Relaxed crystal structures

HgSiF6 (R-3), relaxed in r2SCAN:
{"group": "R-3", "cell": {"a": 5.005, "c": 13.782}, "sites": [["Hg", "3a", 0, 0, 0], ["Si", "3b", 0, 0, 0.5], ["F", "18f", -0.0216, 0.2652, 0.5708]]}

HgF2 (P42/mnm), relaxed in r2SCAN:
{"group": "P4_2/mnm", "cell": {"a": 4.965, "c": 4.063}, "sites": [["Hg", "2a", 0, 0, 0], ["F", "4f", 0.2969, 0.2969, 0]]}

InGaF6 (R-3), relaxed in r2SCAN:
{"group": "R-3", "cell": {"a": 5.103, "c": 13.816}, "sites": [["Ga", "3a", 0, 0, 0], ["In", "3b", 0, 0, 0.5], ["F", "18f", 0.0462, 0.3525, 0.5874]]}

TlInF6 (R-3), relaxed in r2SCAN:
{"group": "R-3", "cell": {"a": 5.283, "c": 15.05}, "sites": [["Tl", "3a", 0, 0, 0], ["In", "3b", 0, 0, 0.5], ["F", "18f", 0.0148, 0.3253, 0.5813]]}

InGaF6 (Pn-3), relaxed in r2SCAN:
{"group": "Pn-3", "origin": 2, "cell": {"a": 7.635}, "sites": [["Ga", "4b", 0, 0, 0], ["In", "4c", 0.5, 0.5, 0.5], ["F", "24h", 0.2373, 0.0532, -0.0445]]}

TlInF6 (Pmn21), relaxed in r2SCAN:
{"group": "Pmn2_1", "cell": {"a": 6.923, "b": 5.771, "c": 4.795}, "sites": [["Tl", "2a", 0, 0.1213, 0.059], ["In", "2a", 0, 0.6164, 0.4804], ["F", "2a", 0, 0.2887, 0.6492], ["F", "2a", 0, 0.7842, 0.8687], ["F", "4b", 0.1809, 0.9007, 0.3573], ["F", "4b", 0.1827, 0.4219, 0.1858]]}

InF3 (Pnma), relaxed in r2SCAN:
{"group": "Pnma", "cell": {"a": 5.641, "b": 6.827, "c": 4.752}, "sites": [["In", "4c", 0.1319, 0.25, 0.0383], ["F", "4c", 0.4612, 0.25, 0.8524], ["F", "8d", 0.1604, 0.5688, 0.8324]]}

TlInF6 (P21/m), relaxed in r2SCAN:
{"group": "P2_1/m", "cell": {"a": 5.774, "b": 6.922, "c": 4.797, "beta": 89.26}, "sites": [["Tl", "2e", 0.1321, 0.25, 0.0409], ["In", "2e", 0.6294, 0.25, 0.4627], ["F", "2e", 0.4712, 0.25, 0.8582], ["F", "2e", 0.954, 0.25, 0.6394], ["F", "4f", 0.169, 0.5685, 0.8299], ["F", "4f", 0.6539, 0.5682, 0.6588]]}

InGaF6 (Pbcn), relaxed in r2SCAN:
{"group": "Pbcn", "cell": {"a": 5.101, "b": 5.462, "c": 14.901}, "sites": [["In", "4a", 0, 0, 0], ["Ga", "4c", 0, 0.0734, 0.25], ["F", "8d", 0.1238, 0.0696, 0.1314], ["F", "8d", 0.155, 0.3313, 0.9631], ["F", "8d", 0.2487, 0.3241, 0.2791]]}

TlInF6 (P1), relaxed in r2SCAN:
{"group": "P1", "cell": {"a": 5.675, "b": 4.941, "c": 11.225, "alpha": 74.58, "beta": 83.43, "gamma": 90.13}, "sites": [["Tl", "1a", 0.136, 0.046, 0.989], ["In", "1a", 0.6396, 0.472, 0.9676], ["In", "1a", 0.7993, 0.7634, 0.3187], ["Tl", "1a", 0.3025, 0.3512, 0.3021], ["Tl", "1a", 0.9984, 0.6567, 0.6506], ["In", "1a", 0.5005, 0.0893, 0.6195], ["F", "1a", 0.4646, 0.8266, -0.0185], ["F", "1a", 0.9511, 0.682, -0.0258], ["F", "1a", 0.4031, 0.3345, 0.866], ["F", "1a", 0.9152, 0.3183, 0.8504], ["F", "1a", 0.3311, 0.2841, 0.1001], ["F", "1a", 0.8011, 0.133, 0.0879], ["F", "1a", 0.1006, 0.7286, 0.1888], ["F", "1a", 0.6286, 0.5689, 0.1978], ["F", "1a", 0.4791, 0.9548, 0.3114], ["F", "1a", 0.9648, 0.1528, 0.3034], ["F", "1a", 1.0659, 0.5619, 0.4225], ["F", "1a", 0.5738, 0.4008, 0.4311], ["F", "1a", 0.7294, 0.8519, 0.5198], ["F", "1a", 0.2284, 0.0131, 0.5153], ["F", "1a", 0.3291, 0.4576, 0.6347], ["F", "1a", 0.8121, 0.2858, 0.6346], ["F", "1a", 0.6872, 0.7785, 0.7595], ["F", "1a", 0.2167, 0.8886, 0.7507]]}

TlInF6 (P1), relaxed in r2SCAN:
{"group": "P1", "cell": {"a": 5.658, "b": 5.217, "c": 4.28, "alpha": 116.82, "beta": 73.52, "gamma": 91.34}, "sites": [["Tl", "1a", 0.136, 0.069, 0.046], ["In", "1a", 0.6427, 0.4414, 0.9444], ["F", "1a", 0.4069, 0.7595, -0.0078], ["F", "1a", 0.8946, 0.7401, -0.0024], ["F", "1a", 0.7797, 0.385, 0.3487], ["F", "1a", 0.31, 0.4445, 0.3384], ["F", "1a", 0.4744, 0.0882, 0.6526], ["F", "1a", 0.9762, 0.1305, 0.649]]}

HgGeF6 (P42/m), relaxed in r2SCAN:
{"group": "P4_2/m", "cell": {"a": 4.707, "c": 8.771}, "sites": [["Ge", "2a", 0, 0, 0], ["Hg", "2f", 0.5, 0.5, 0.25], ["F", "4j", 0.2366, 0.3011, 0], ["F", "8k", 0.2211, -0.1626, 0.1437]]}

HgGeF6 (P-1), relaxed in r2SCAN:
{"group": "P-1", "cell": {"a": 4.657, "b": 4.714, "c": 8.984, "alpha": 98.36, "beta": 82.51, "gamma": 93.62}, "sites": [["Ge", "1a", 0, 0, 0], ["Ge", "1b", 0, 0, 0.5], ["Hg", "2i", 0.4531, 0.5496, 0.2347], ["F", "2i", 0.2387, 0.321, -0.0087], ["F", "2i", 0.2389, 0.8757, 0.1139], ["F", "2i", 0.2105, 0.8186, 0.8343], ["F", "2i", 0.6995, 0.2288, 0.5207], ["F", "2i", 0.1368, 0.2406, 0.6544], ["F", "2i", 0.2025, 0.2106, 0.3668]]}

HgSnF6 (P-1), relaxed in r2SCAN:
{"group": "P-1", "cell": {"a": 4.926, "b": 4.982, "c": 8.782, "alpha": 95.43, "beta": 86.15, "gamma": 91.7}, "sites": [["Sn", "1a", 0, 0, 0], ["Sn", "1b", 0, 0, 0.5], ["Hg", "2i", 0.4742, 0.5264, 0.2379], ["F", "2i", 0.2437, 0.3265, 0.0006], ["F", "2i", 0.2526, 0.8581, 0.1354], ["F", "2i", 0.2343, 0.82, 0.8305], ["F", "2i", 0.6789, 0.2315, 0.5265], ["F", "2i", 0.1543, 0.2425, 0.6669], ["F", "2i", 0.1758, 0.2449, 0.3569]]}
